Relaxed point defects in Zn2SiO4 (Pbca)

Each is one defect in a periodic cell, named by the atoms that it adds and removes. Nearby atoms may have rearranged, and its site needn't be the most stable one. Unless it was free, the lattice is the bulk crystal's, which may come from another functional.

One interstitial Cu atom (CuO128Si32Zn64, charge +1), relaxed in r2SCAN:
225
Lattice="0 10.9044 -9.6763 0 -10.9044 -9.6763 -12.2166 0 -9.6763" pbc="T T T"
O -11.611 -0.198 -26.789
Zn -11.265 -0.728 -24.947
O -9.61 -1.498 -24.356
O -11.772 3.968 -24.366
O -11.288 1.069 -23.979
O -8.685 1.486 -24.003
Zn -7.038 0.682 -23.408
Si -11.378 -4.079 -23.043
Si -9.992 1.363 -23.034
Zn -9.498 -1.729 -22.38
Zn -11.883 3.718 -22.386
O -11.183 -2.731 -22.113
O -10.198 2.721 -22.121
O -11.628 -5.295 -21.974
O -3.621 0.146 -21.981
O -9.747 0.154 -21.956
O -11.63 5.6 -21.966
O -6.679 0.153 -21.571
O -8.126 -2.73 -21.419
O -7.142 2.721 -21.431
Zn -8.827 3.724 -21.153
Zn -6.448 -1.732 -21.138
Si -8.319 -4.086 -20.5
Si -6.942 1.372 -20.508
Zn -11.258 -4.744 -20.154
Zn -4.037 0.633 -20.17
Zn -10.087 0.702 -20.12
Zn -11.285 6.138 -20.131
O -11.709 -9.453 -19.583
O -7.021 -4.366 -19.559
O -8.232 1.078 -19.56
O -2.113 1.081 -19.641
O -9.622 -3.963 -19.524
O -11.741 1.491 -19.528
O -5.631 1.498 -19.537
O -9.637 6.94 -19.543
O -8.708 -6.929 -19.172
O -6.546 -1.472 -19.165
O -8.713 3.963 -19.183
O -11.31 -6.525 -19.137
O -10.064 -1.084 -19.134
O -3.948 -1.068 -19.112
O -11.316 4.371 -19.132
O -5.237 4.401 -19.131
Zn -7.053 -6.145 -18.567
Zn -8.213 -0.705 -18.57
Zn -7.091 4.787 -18.561
Zn -2.108 -0.781 -18.528
Si -10.006 -6.8 -18.197
Si -11.368 -1.367 -18.201
Si -5.258 -1.355 -18.175
Cu -1.763 2.307 -18.222
Si -10.011 4.084 -18.202
Si -3.956 4.138 -18.185
Si -11.361 9.514 -18.209
Zn -9.495 -3.714 -17.552
Zn -11.88 1.732 -17.558
Zn -5.814 1.734 -17.581
Zn -9.487 7.177 -17.574
Zn -11.74 -9.246 -17.544
Zn -3.392 -3.729 -17.543
O -10.182 -8.153 -17.259
O -11.183 -2.72 -17.273
O -5.061 -2.704 -17.253
O -10.2 2.735 -17.275
O -4.101 2.751 -17.28
O -11.185 8.157 -17.297
O -9.776 -5.592 -17.121
O -3.651 -5.602 -17.117
O -11.619 -0.151 -17.134
O -5.494 -0.132 -17.112
O -9.751 5.3 -17.137
O -3.666 5.33 -17.117
O -6.703 -5.594 -16.736
O -8.555 -0.144 -16.741
O -2.483 -0.141 -16.714
O -6.698 5.308 -16.731
O -7.135 -8.158 -16.596
O -8.117 -2.712 -16.602
O -2.012 -2.695 -16.609
O -7.146 2.743 -16.592
O -8.129 8.192 -16.6
O -1.06 2.694 -16.503
Zn -8.793 -9.164 -16.292
Zn -6.442 -3.718 -16.305
Zn -8.83 1.736 -16.312
Zn -6.45 7.191 -16.296
Zn -2.907 1.68 -16.117
Si -6.946 -6.809 -15.667
Si -8.314 -1.362 -15.675
Si -2.214 -1.366 -15.651
Si -6.95 4.092 -15.662
Si -8.318 9.539 -15.666
Si -0.867 4.109 -15.641
Zn -10.105 -6.159 -15.287
Zn -3.989 -6.156 -15.285
Zn -11.26 -0.704 -15.31
Zn -5.175 -0.718 -15.274
Zn -10.098 4.764 -15.303
Zn -4.016 4.8 -15.273
O -5.646 -6.935 -14.69
O -8.251 -6.534 -14.734
O -2.136 -6.53 -14.72
O -9.618 -1.496 -14.706
O -3.512 -1.488 -14.672
O -7.021 -1.081 -14.725
O -0.909 -1.079 -14.725
O -11.748 3.97 -14.704
O -5.647 3.964 -14.685
O -8.252 4.376 -14.728
O -2.169 4.383 -14.712
O -7.01 9.819 -14.737
O -5.189 -9.832 -14.302
O -10.082 -4.379 -14.304
O -3.971 -4.367 -14.303
O -6.574 -3.964 -14.336
O -0.463 -3.951 -14.342
O -11.289 1.081 -14.32
O -5.174 1.075 -14.284
O -8.686 1.491 -14.346
O -10.078 6.537 -14.302
O -3.971 6.557 -14.283
O -6.576 6.945 -14.326
O -2.588 1.49 -14.24
Zn -2.118 -4.736 -13.751
Zn -8.229 -4.753 -13.742
Zn -7.045 0.697 -13.73
Zn -0.914 0.687 -13.721
Zn -8.229 6.152 -13.732
Zn -2.121 6.169 -13.715
Si -3.885 -9.543 -13.374
Si -11.379 -4.094 -13.363
Si -5.272 -4.089 -13.362
Si -9.992 1.365 -13.377
Si -3.913 1.358 -13.29
Si -5.277 6.83 -13.347
Zn -5.773 -7.184 -12.724
Zn -9.497 -1.742 -12.741
Zn -3.407 -1.729 -12.697
Zn -11.854 3.732 -12.744
Zn -5.783 3.735 -12.707
Zn -3.386 9.162 -12.741
O -4.087 -8.195 -12.446
O -11.182 -2.738 -12.448
O -5.082 -2.74 -12.431
O -10.191 2.711 -12.445
O -4.112 2.719 -12.39
O -5.073 8.183 -12.428
O -5.508 -5.304 -12.29
O -9.745 0.141 -12.318
O -5.516 5.613 -12.279
O -3.67 0.137 -12.238
O -8.571 -5.299 -11.909
O -2.454 -5.292 -11.912
O -6.695 0.157 -11.9
O -0.589 0.154 -11.888
O -8.572 5.606 -11.895
O -2.469 5.607 -11.89
O -1.014 -8.175 -11.769
O -8.131 -2.728 -11.762
O -2.022 -2.722 -11.757
O -7.146 2.722 -11.744
O -1.038 2.722 -11.742
O -2.026 8.172 -11.75
Zn -2.714 -7.169 -11.542
Zn -6.45 -1.726 -11.471
Zn -0.333 -1.727 -11.468
Zn -8.828 3.72 -11.469
Zn -2.721 3.725 -11.454
Zn -0.338 9.156 -11.488
Si -0.771 -9.554 -10.912
Si -8.335 -4.08 -10.841
Si -2.221 -4.074 -10.844
Si -6.938 1.369 -10.825
Si -0.832 1.371 -10.819
Si -2.221 6.821 -10.82
Zn -5.195 -4.719 -10.464
Zn -10.053 0.657 -10.482
Zn -3.984 0.706 -10.408
Zn -5.17 6.154 -10.443
O -7.039 -4.354 -9.893
O -0.908 -4.345 -9.915
O -3.517 -3.976 -9.859
O -8.234 1.074 -9.883
O -2.127 1.085 -9.872
O -0.917 6.543 -9.887
O -5.641 1.495 -9.846
O -3.52 6.953 -9.842
O -2.636 -6.913 -9.504
O -6.56 -1.485 -9.502
O -0.452 -1.493 -9.5
O -10.056 -1.097 -9.457
O -2.597 3.973 -9.489
O -5.2 4.379 -9.451
O -0.451 9.438 -9.513
O -3.953 -1.087 -9.444
Zn -0.928 -6.052 -8.921
Zn -8.204 -0.702 -8.878
Zn -2.096 -0.701 -8.894
Zn -0.947 4.762 -8.891
Si -5.265 -1.361 -8.519
Si -3.899 4.092 -8.516
Zn -3.401 -3.69 -7.892
Zn -5.77 1.737 -7.88
O -5.081 -2.711 -7.59
O -4.09 2.738 -7.595
O -5.516 -0.144 -7.454
O -0.634 -5.608 -7.062
O -8.575 -0.146 -7.053
O -2.453 -0.149 -7.066
O -0.604 5.305 -7.06
O -2.016 -2.719 -6.926
O -1.034 2.735 -6.913
Zn -2.715 1.733 -6.651
Zn -0.335 -3.715 -6.624
Zn -0.335 7.179 -6.637
Si -2.207 -1.367 -6.003
Si -0.841 4.088 -5.992
Zn -5.158 -0.699 -5.628
O -0.899 -1.093 -5.073
O -3.506 -1.487 -5.025
O -0.467 -3.975 -4.662
O -2.587 1.492 -4.675
Zn -0.93 0.695 -4.122
O -0.589 0.13 -2.284

One interstitial Cl atom (ClO64Si16Zn32, charge -1), loosely relaxed in r2SCAN:
113
Lattice="-6.1083 0 -9.6763 -6.1083 0 9.6763 -6.1083 10.9044 0" pbc="T T T"
Si -11.322 9.524 -8.565
O -8.829 5.165 -8.024
Zn -9.49 7.053 -7.851
O -11.088 8.259 -7.551
O -11.627 10.767 -7.542
O -7.176 2.765 -7.013
Zn -8.832 1.749 -6.665
Si -6.965 4.091 -6.042
Zn -11.247 10.06 -5.743
Zn -10.199 4.751 -5.425
O -8.299 4.418 -5.153
O -13.091 9.77 -5.09
O -5.728 3.858 -4.997
O -9.582 9.359 -5.011
O -5.174 0.926 -4.741
O -8.612 1.485 -4.694
O -12.634 6.932 -4.668
O -10.045 6.539 -4.478
Zn -6.994 0.618 -4.095
Zn -8.198 6.126 -4.032
Si -3.906 1.247 -3.786
Si -9.923 1.368 -3.731
Si -11.388 6.815 -3.62
Zn -5.786 3.676 -3.053
O -4.127 2.647 -2.972
Zn -11.799 3.711 -2.971
Zn -9.507 9.137 -3.033
O -10.11 2.737 -2.829
O -11.207 8.17 -2.706
O -3.655 0.115 -2.633
O -9.664 0.175 -2.645
O -11.635 5.59 -2.561
O -5.49 5.565 -2.632
O -6.65 0.172 -2.226
O -8.552 5.56 -2.202
O -8.142 8.128 -2.058
O -14.245 8.222 -2.087
O -7.112 2.727 -2.012
Zn -6.42 9.07 -1.81
Zn -12.559 9.193 -1.764
Zn -8.798 3.692 -1.745
Si -14.48 6.827 -1.222
Si -6.886 1.361 -1.125
Si -8.349 6.78 -1.131
Zn -10.024 0.69 -0.802
Zn -3.89 0.764 -0.791
Zn -5.206 6.054 -0.769
Zn -11.329 6.161 -0.725
O -1.984 0.812 -0.327
O -11.695 1.501 -0.303
Cl -2.764 3.424 -0.33
O -13.188 6.536 -0.274
O -15.797 6.946 -0.267
O -8.185 1.058 -0.189
O -5.579 1.486 -0.155
O -7.057 6.502 -0.184
O -9.649 6.907 -0.153
O -6.505 9.301 0.147
O -8.787 3.951 0.201
O -11.403 4.339 0.202
O -12.636 9.406 0.199
O -16.142 9.826 0.159
O -10.042 9.827 0.203
O -5.324 4.432 0.408
Zn -13.249 4.791 0.805
Zn -14.303 10.145 0.771
Zn -8.173 10.059 0.769
Zn -7.186 4.792 0.918
Si -10.106 4.068 1.155
Si -11.326 9.571 1.159
Si -4.182 4.434 1.59
Zn -11.941 1.719 1.69
Zn -5.728 1.816 1.823
Zn -9.482 7.143 1.849
O -10.255 2.698 2.063
O -11.134 8.236 2.117
O -9.891 5.279 2.222
O -11.569 10.812 2.204
O -4.159 2.939 2.332
O -4.8 5.587 2.641
O -14.701 10.679 2.587
O -8.537 10.745 2.586
O -12.557 5.289 2.67
O -8.051 8.156 2.715
O -7.317 5.276 2.79
O -14.206 8.134 2.752
O -7.193 2.677 2.851
Zn -8.878 1.65 2.977
Zn -6.297 6.993 2.981
Zn -12.519 7.168 3.039
Si -8.273 9.506 3.636
Si -14.402 9.485 3.672
Si -7.142 4.022 3.813
Zn -10.207 4.698 4.044
Zn -11.224 10.183 4.017
O -9.576 9.38 4.621
O -13.077 9.807 4.56
O -5.814 3.974 4.751
O -8.687 1.362 4.949
O -8.413 4.214 4.868
O -5.107 1.069 5.005
O -10.117 6.507 4.972
O -12.69 6.934 5.035
Zn -8.254 6.312 5.476
Zn -6.976 0.697 5.557
Si -11.373 6.788 5.977
Zn -9.499 9.196 6.601
O -11.138 8.139 6.874
Zn -8.648 3.739 7
O -6.553 0.011 7.343
O -7.075 2.494 7.32
O -8.552 5.679 7.299
Si -6.861 1.231 8.385

One interstitial Cl atom (ClO64Si16Zn32, charge +1), relaxed in r2SCAN:
113
Lattice="-6.1083 0 -9.6763 -6.1083 0 9.6763 -6.1083 10.9044 0" pbc="T T T"
Si -11.374 9.552 -8.553
Zn -9.487 7.287 -7.857
O -11.193 8.225 -7.591
O -11.611 10.786 -7.507
O -9.555 5.453 -7.272
O -7.053 2.763 -6.917
Zn -8.671 1.732 -6.658
Si -6.869 4.104 -5.97
Zn -11.226 10.21 -5.694
Zn -10.039 4.712 -5.504
O -13.071 9.789 -5.171
O -9.597 9.398 -5.095
O -5.561 3.972 -5.012
O -8.16 4.358 -5.01
O -5.185 1.081 -4.68
O -8.718 1.456 -4.706
O -10.06 6.526 -4.558
O -12.683 6.959 -4.603
Zn -7.034 0.668 -4.227
Zn -8.197 6.145 -4.031
Si -10.046 1.365 -3.777
Si -3.883 1.352 -3.738
Si -11.376 6.802 -3.644
Zn -9.478 9.087 -3.155
Zn -5.772 3.672 -3.075
Zn -11.91 3.729 -2.973
O -10.222 2.703 -2.829
O -4.089 2.662 -2.763
O -9.952 0.117 -2.727
O -3.64 0.07 -2.748
O -11.156 8.15 -2.72
O -11.656 5.602 -2.571
O -5.519 5.557 -2.572
O -13.139 10.804 -2.439
O -7.237 2.547 -2.326
O -8.568 5.571 -2.21
O -14.256 8.09 -2.085
O -8.127 8.147 -2.107
Zn -8.816 3.677 -1.823
Zn -12.567 9.065 -1.77
Zn -6.462 9.186 -1.837
Si -7.163 1.164 -1.449
Si -8.341 6.81 -1.166
Si -14.447 6.779 -1.104
Zn -3.898 0.463 -0.913
Zn -10.203 0.628 -0.872
Zn -11.286 6.163 -0.761
Zn -5.191 6.286 -0.783
O -5.721 1.122 -0.615
O -8.348 1.046 -0.367
O -2.17 1.055 -0.235
O -11.783 1.484 -0.206
O -13.133 6.537 -0.171
O -7.038 6.56 -0.215
O -9.634 6.947 -0.184
Cl -5.486 2.824 -0.072
O -15.737 6.949 -0.127
O -6.557 9.42 0.137
O -8.664 3.981 0.153
O -11.28 4.367 0.205
O -12.665 9.456 0.182
O -16.178 9.804 0.184
O -10.052 9.775 0.246
O -2.591 3.972 0.3
O -5.127 4.665 0.565
Zn -14.339 10.249 0.748
Zn -13.109 4.753 0.813
Zn -8.191 10.175 0.791
Zn -7.173 4.933 0.927
Si -9.969 4.098 1.13
Si -11.376 9.596 1.175
Si -3.757 4.235 1.397
Zn -11.823 1.759 1.755
Zn -9.535 7.22 1.776
O -10.156 2.748 2.046
O -9.701 5.318 2.199
O -11.186 8.268 2.155
O -11.576 10.824 2.239
O -3.987 2.939 2.409
O -12.715 5.312 2.635
O -14.628 10.807 2.586
O -8.58 10.764 2.593
O -6.722 5.39 2.723
O -8.133 8.203 2.691
O -14.163 8.252 2.697
Zn -5.528 1.762 2.765
O -7.127 2.814 2.886
Zn -8.795 1.779 3.018
Zn -12.557 7.184 3.064
Zn -6.436 7.271 3.126
Si -8.307 9.533 3.64
Si -14.393 9.576 3.635
Si -6.958 4.179 3.792
Zn -11.265 10.007 4.038
Zn -10.054 4.815 4.051
O -13.109 9.83 4.61
O -5.64 4.015 4.735
O -8.255 4.425 4.725
O -9.574 9.396 4.659
O -5.213 1.129 4.86
O -8.685 1.505 4.98
O -12.662 6.94 5.045
O -10.064 6.548 5.103
Zn -7.046 0.698 5.582
Zn -8.225 6.184 5.731
Si -11.374 6.783 6.034
Zn -9.481 9.151 6.639
O -11.175 8.126 6.978
O -6.733 0.165 7.412
O -8.603 5.545 7.537
O -7.187 2.729 7.623
Zn -8.88 3.678 7.965
Si -6.979 1.362 8.506

One interstitial Cl atom (ClO64Si16Zn32, atomic moments summing to 0.9 μB), loosely relaxed in r2SCAN:
113
Lattice="-6.1083 0 -9.6763 -6.1083 0 9.6763 -6.1083 10.9044 0" pbc="T T T"
Cl -7.603 2.367 -8.462
Si -11.353 9.512 -8.543
Zn -9.484 7.216 -7.929
O -11.192 8.149 -7.639
O -9.818 5.369 -7.433
O -11.586 10.682 -7.427
Zn -8.897 1.769 -6.529
O -6.931 2.558 -6.26
Si -6.906 4.122 -5.772
Zn -10.076 4.808 -5.591
Zn -11.277 10.165 -5.577
O -9.604 9.392 -5.051
O -13.139 9.858 -5.054
O -8.257 4.438 -4.926
O -5.587 4.172 -4.826
O -5.167 1.084 -4.66
O -12.666 6.977 -4.671
O -8.725 1.494 -4.616
O -10.069 6.577 -4.592
Zn -7.025 0.777 -4.103
Zn -8.225 6.234 -3.993
Si -10.031 1.363 -3.666
Si -3.883 1.369 -3.708
Si -11.383 6.851 -3.674
Zn -11.873 3.759 -3.051
Zn -9.483 9.153 -3.088
Zn -5.717 3.777 -2.887
O -10.22 2.72 -2.754
O -11.193 8.214 -2.772
O -3.663 0.118 -2.68
O -4.071 2.696 -2.749
O -9.748 0.14 -2.625
O -11.637 5.641 -2.601
O -5.514 5.674 -2.542
O -6.687 0.2 -2.252
O -8.59 5.626 -2.185
O -14.236 8.19 -2.084
O -8.145 8.18 -2.072
O -7.14 2.763 -2.036
Zn -8.848 3.736 -1.81
Zn -12.574 9.213 -1.827
Zn -6.451 9.175 -1.819
Si -6.927 1.39 -1.152
Si -14.468 6.835 -1.167
Si -8.378 6.849 -1.124
Zn -4.046 0.605 -0.854
Zn -10.019 0.651 -0.787
Zn -11.346 6.17 -0.75
Zn -5.25 6.22 -0.703
O -2.121 0.884 -0.513
O -11.673 1.387 -0.292
O -8.203 1.077 -0.193
O -5.608 1.499 -0.192
O -13.194 6.56 -0.181
O -15.783 7.001 -0.217
O -9.693 6.978 -0.171
O -7.103 6.596 -0.148
O -2.838 4.238 0.051
O -8.791 3.983 0.168
O -12.654 9.422 0.151
O -6.546 9.436 0.152
O -16.142 9.791 0.227
O -10.06 9.816 0.239
O -11.386 4.415 0.252
O -5.373 4.427 0.268
Zn -13.276 4.793 0.804
Zn -7.191 4.803 0.823
Zn -14.299 10.186 0.783
Zn -8.203 10.191 0.793
Si -10.075 4.122 1.16
Si -4.036 4.188 1.154
Si -11.377 9.538 1.158
Zn -5.768 1.752 1.784
Zn -9.508 7.212 1.799
Zn -11.737 1.637 1.946
O -10.202 2.77 2.102
O -4.153 2.835 2.108
O -11.208 8.188 2.093
O -9.798 5.332 2.235
O -11.636 10.767 2.21
O -6.762 5.334 2.637
O -14.672 10.769 2.6
O -8.597 10.779 2.613
O -12.861 5.202 2.678
O -14.213 8.191 2.715
O -8.123 8.22 2.739
O -7.136 2.756 2.773
Zn -8.802 1.75 3.021
Zn -12.564 7.13 3.045
Zn -6.447 7.203 3.036
Si -14.417 9.537 3.647
Si -6.943 4.109 3.701
Si -8.324 9.565 3.677
Zn -11.266 10.199 4.04
Zn -10.057 4.8 4.085
O -9.624 9.42 4.646
O -13.118 9.817 4.58
O -5.629 4.006 4.66
O -8.233 4.382 4.66
O -5.183 1.095 5.012
O -8.694 1.515 4.992
O -12.672 6.958 5.026
O -10.061 6.58 5.076
Zn -7.041 0.711 5.511
Zn -8.205 6.206 5.609
Si -11.37 6.84 6.01
Zn -9.494 9.175 6.609
O -11.181 8.21 6.901
O -6.613 0.117 7.295
O -8.542 5.631 7.419
O -7.114 2.714 7.57
Zn -8.795 3.74 7.83
Si -6.836 1.306 8.384

One interstitial F atom (FO64Si16Zn32, charge -1), relaxed in r2SCAN:
113
Lattice="-6.1083 0 -9.6763 -6.1083 0 9.6763 -6.1083 10.9044 0" pbc="T T T"
F -7.321 2.696 -8.611
Si -11.372 9.535 -8.534
Zn -9.515 7.175 -7.908
O -11.19 8.181 -7.603
O -11.612 10.746 -7.465
O -9.83 5.31 -7.426
Zn -8.712 1.805 -6.735
O -6.944 2.483 -6.266
Si -6.893 4.029 -5.795
Zn -10.058 4.762 -5.577
Zn -11.287 10.217 -5.626
O -9.636 9.392 -5.05
O -13.148 9.865 -5.082
O -8.235 4.404 -4.935
O -5.571 4.139 -4.847
O -8.79 1.461 -4.706
O -12.665 6.964 -4.665
O -5.169 1.074 -4.635
O -10.063 6.546 -4.586
Zn -7.058 0.837 -4.179
Zn -8.208 6.186 -4.004
Si -10.051 1.345 -3.708
Si -3.888 1.35 -3.69
Si -11.379 6.822 -3.671
Zn -9.498 9.145 -3.082
Zn -11.884 3.717 -3.027
Zn -5.721 3.759 -2.921
O -10.216 2.695 -2.767
O -11.191 8.177 -2.753
O -9.776 0.122 -2.655
O -3.657 0.108 -2.656
O -4.079 2.679 -2.733
O -11.642 5.609 -2.605
O -5.509 5.659 -2.559
O -6.723 0.183 -2.306
O -8.583 5.595 -2.189
O -7.143 2.737 -2.074
O -14.239 8.162 -2.082
O -8.139 8.156 -2.085
Zn -8.848 3.702 -1.801
Zn -12.584 9.211 -1.847
Zn -6.452 9.18 -1.814
Si -6.954 1.357 -1.191
Si -14.46 6.804 -1.153
Si -8.36 6.824 -1.135
Zn -10.089 0.64 -0.822
Zn -4.025 0.632 -0.817
Zn -11.338 6.164 -0.753
Zn -5.225 6.173 -0.716
O -2.171 0.921 -0.365
O -8.249 1.057 -0.251
O -11.71 1.378 -0.222
O -5.653 1.455 -0.208
O -13.185 6.508 -0.18
O -7.08 6.56 -0.167
O -15.777 6.982 -0.202
O -9.671 6.958 -0.178
O -2.805 4.229 0.037
O -12.693 9.407 0.142
O -8.735 3.938 0.177
O -11.305 4.408 0.207
O -6.558 9.386 0.162
O -16.166 9.786 0.218
O -10.096 9.775 0.223
O -5.344 4.385 0.268
Zn -8.223 10.178 0.748
Zn -13.217 4.649 0.782
Zn -7.155 4.782 0.832
Zn -14.329 10.201 0.765
Si -3.983 4.137 1.127
Si -11.408 9.503 1.143
Si -10.033 4.094 1.155
Zn -11.907 1.745 1.842
Zn -5.741 1.721 1.775
Zn -9.522 7.209 1.791
O -4.057 2.739 2.005
O -10.21 2.752 2.096
O -11.248 8.141 2.066
O -9.753 5.315 2.222
O -11.653 10.729 2.204
O -6.74 5.323 2.646
O -14.67 10.744 2.601
O -8.577 10.781 2.565
O -12.838 5.133 2.666
O -14.237 8.155 2.743
O -8.139 8.213 2.738
O -7.117 2.734 2.768
Zn -8.819 1.735 3.025
Zn -12.597 7.058 3.017
Zn -6.458 7.208 3.042
Si -8.334 9.582 3.65
Si -6.931 4.088 3.7
Si -14.435 9.514 3.659
Zn -11.298 10.211 4.046
Zn -10.057 4.79 4.065
O -9.638 9.427 4.618
O -13.147 9.799 4.608
O -5.624 3.978 4.668
O -8.226 4.368 4.65
O -5.253 1.079 5.037
O -8.702 1.499 5.003
O -12.67 6.942 5.013
O -10.058 6.573 5.066
Zn -7.082 0.675 5.605
Zn -8.206 6.186 5.612
Si -11.37 6.832 5.997
Zn -9.483 9.158 6.588
O -11.186 8.204 6.888
O -6.665 0.138 7.399
O -8.559 5.617 7.416
O -7.134 2.705 7.619
Zn -8.806 3.72 7.849
Si -6.925 1.325 8.515

One interstitial F atom (FO64Si16Zn32, atomic moments summing to 0.9 μB), loosely relaxed in r2SCAN:
113
Lattice="-6.1083 0 -9.6763 -6.1083 0 9.6763 -6.1083 10.9044 0" pbc="T T T"
F -7.69 2.033 -8.521
Si -11.374 9.537 -8.539
Zn -9.508 7.196 -7.897
O -11.198 8.178 -7.622
O -11.615 10.742 -7.465
O -9.787 5.328 -7.436
Zn -8.768 1.761 -6.675
O -6.961 2.605 -6.454
Si -6.907 4.105 -5.834
Zn -10.07 4.775 -5.596
Zn -11.286 10.221 -5.626
O -13.138 9.84 -5.069
O -8.24 4.424 -4.958
O -9.631 9.413 -5.045
O -5.593 4.123 -4.873
O -8.729 1.482 -4.68
O -12.673 6.956 -4.666
O -5.194 1.09 -4.627
O -10.072 6.562 -4.602
Zn -7.056 0.745 -4.102
Zn -8.222 6.213 -4.018
Si -10.017 1.362 -3.705
Si -3.896 1.37 -3.698
Si -11.383 6.834 -3.678
Zn -11.87 3.743 -3.066
Zn -9.5 9.147 -3.087
Zn -5.734 3.758 -2.934
O -10.209 2.715 -2.777
O -11.195 8.19 -2.76
O -3.654 0.123 -2.658
O -4.078 2.694 -2.734
O -9.753 0.146 -2.64
O -11.632 5.619 -2.608
O -5.516 5.652 -2.564
O -6.7 0.182 -2.247
O -8.585 5.615 -2.204
O -7.144 2.744 -2.055
O -14.24 8.17 -2.075
O -8.148 8.174 -2.071
Zn -8.844 3.728 -1.815
Zn -12.578 9.196 -1.818
Zn -6.456 9.166 -1.812
Si -6.953 1.378 -1.157
Si -14.446 6.818 -1.147
Si -8.357 6.828 -1.133
Zn -4.093 0.609 -0.847
Zn -10.063 0.663 -0.801
Zn -11.315 6.146 -0.76
Zn -5.211 6.19 -0.729
O -2.163 0.9 -0.501
O -11.714 1.439 -0.252
O -8.241 1.077 -0.212
O -5.649 1.49 -0.178
O -13.159 6.529 -0.188
O -7.068 6.559 -0.177
O -15.755 6.962 -0.186
O -9.665 6.951 -0.169
O -2.685 4.083 0.13
O -8.752 3.97 0.165
O -11.355 4.367 0.233
O -5.266 4.394 0.24
O -12.679 9.413 0.16
O -6.568 9.435 0.154
O -16.172 9.802 0.208
O -10.086 9.813 0.223
Zn -13.211 4.726 0.798
Zn -7.113 4.758 0.789
Zn -14.326 10.196 0.773
Zn -8.229 10.168 0.794
Si -10.044 4.083 1.155
Si -3.948 4.126 1.157
Si -11.393 9.524 1.157
Zn -11.903 1.72 1.804
Zn -5.755 1.733 1.811
Zn -9.509 7.179 1.803
O -10.222 2.726 2.068
O -4.102 2.772 2.085
O -11.206 8.169 2.079
O -9.785 5.297 2.229
O -11.644 10.745 2.217
O -12.843 5.221 2.65
O -6.735 5.311 2.613
O -8.608 10.737 2.6
O -14.679 10.755 2.598
O -14.235 8.18 2.74
O -7.144 2.737 2.768
O -8.133 8.184 2.752
Zn -8.834 1.735 3.014
Zn -12.576 7.138 3.032
Zn -6.447 7.186 3.037
Si -6.942 4.095 3.686
Si -14.434 9.534 3.66
Si -8.333 9.54 3.677
Zn -11.274 10.195 4.049
Zn -10.062 4.788 4.079
O -5.629 3.985 4.648
O -8.229 4.379 4.644
O -13.136 9.813 4.598
O -9.631 9.404 4.653
O -5.206 1.082 5.025
O -8.71 1.505 4.996
O -12.669 6.952 5.015
O -10.059 6.564 5.077
Zn -7.057 0.702 5.535
Zn -8.208 6.177 5.628
Si -11.372 6.83 6.003
Zn -9.496 9.168 6.619
O -11.185 8.195 6.908
O -6.657 0.135 7.352
O -8.559 5.612 7.445
O -7.129 2.73 7.576
Zn -8.817 3.732 7.868
Si -6.864 1.351 8.419

One interstitial C atom (CO64Si16Zn32, charge +2), loosely relaxed in r2SCAN:
113
Lattice="-6.1083 0 -9.6763 -6.1083 0 9.6763 -6.1083 10.9044 0" pbc="T T T"
Si -11.424 9.492 -8.519
Zn -9.511 7.162 -7.866
O -11.199 8.146 -7.6
O -9.838 5.251 -7.494
O -11.639 10.733 -7.473
O -7.031 2.776 -6.962
Zn -8.506 1.584 -6.596
Si -6.895 4.131 -6.031
Zn -10.063 4.786 -5.582
Zn -11.27 10.222 -5.63
O -5.6 4.016 -5.055
O -8.202 4.411 -5.097
O -9.636 9.444 -4.967
O -13.118 9.793 -5.04
O -8.657 1.431 -4.656
O -5.193 1.079 -4.598
O -10.064 6.571 -4.634
O -12.654 6.948 -4.644
Zn -8.209 6.213 -4.094
Zn -7.01 0.639 -4.029
Si -10.011 1.343 -3.765
Si -3.897 1.399 -3.663
Si -11.352 6.842 -3.669
Zn -5.852 3.703 -3.134
Zn -11.902 3.748 -3.048
Zn -9.537 9.253 -2.98
O -10.248 2.686 -2.851
O -4.13 2.778 -2.77
O -9.859 0.082 -2.737
O -11.179 8.182 -2.714
O -11.578 5.61 -2.613
O -5.517 5.556 -2.608
O -3.637 0.234 -2.539
O -7.339 2.678 -2.305
O -8.583 5.645 -2.264
O -6.64 0.193 -2.134
O -8.118 8.196 -2.094
O -14.233 8.198 -2.014
Zn -8.952 3.787 -1.886
Zn -6.483 9.231 -1.826
Zn -12.53 9.179 -1.703
Si -7.305 1.397 -1.295
Si -8.311 6.839 -1.185
Si -14.393 6.817 -1.129
Zn -5.181 6.614 -0.962
Zn -10.317 0.5 -0.913
Zn -11.228 6.196 -0.796
Zn -3.925 0.912 -0.716
O -8.535 1 -0.372
O -6.974 6.489 -0.277
O -2.062 1.068 -0.181
O -11.733 1.547 -0.208
O -13.081 6.575 -0.202
O -9.576 6.986 -0.172
O -6.367 2.076 -0.053
C -5.138 2.41 -0.086
O -15.709 6.849 -0.15
O -8.675 3.954 0.095
O -2.467 3.908 0.208
O -11.238 4.39 0.163
O -6.612 9.362 0.169
O -12.727 9.534 0.237
O -16.248 9.721 0.182
O -10.154 9.994 0.187
O -5.035 3.685 0.318
Zn -13.046 4.777 0.741
Zn -8.262 10.182 0.737
Zn -7.144 4.837 0.79
Zn -14.434 10.238 0.78
Si -9.953 4.078 1.109
Si -11.403 9.66 1.179
Si -3.633 3.91 1.308
Zn -11.782 1.722 1.752
Zn -9.525 7.209 1.799
O -10.132 2.745 2.056
O -11.174 8.28 2.083
O -9.678 5.3 2.173
O -3.839 2.639 2.303
O -11.612 10.814 2.307
O -12.781 5.348 2.574
O -6.633 5.274 2.561
O -8.555 10.643 2.601
O -14.711 10.742 2.63
O -8.119 8.099 2.802
O -14.274 8.166 2.798
O -7.103 2.721 2.87
Zn -5.455 1.72 2.956
Zn -12.558 7.22 3.006
Zn -8.797 1.727 3.053
Zn -6.421 7.157 3.078
Si -6.933 4.127 3.699
Si -14.464 9.53 3.706
Si -8.301 9.461 3.699
Zn -10.055 4.777 4.013
Zn -11.299 9.936 4.052
O -5.612 3.977 4.648
O -8.219 4.448 4.626
O -13.144 9.814 4.635
O -9.61 9.34 4.674
O -5.186 1.084 4.892
O -8.7 1.513 5.04
O -12.648 6.973 5.001
O -10.059 6.54 5.063
Zn -7.057 0.687 5.601
Zn -8.207 6.201 5.629
Si -11.373 6.76 5.983
Zn -9.485 9.103 6.627
O -11.181 8.067 7.031
O -6.645 0.2 7.43
O -8.521 5.623 7.459
O -7.167 2.739 7.574
Zn -8.818 3.761 7.834
Si -6.932 1.41 8.515
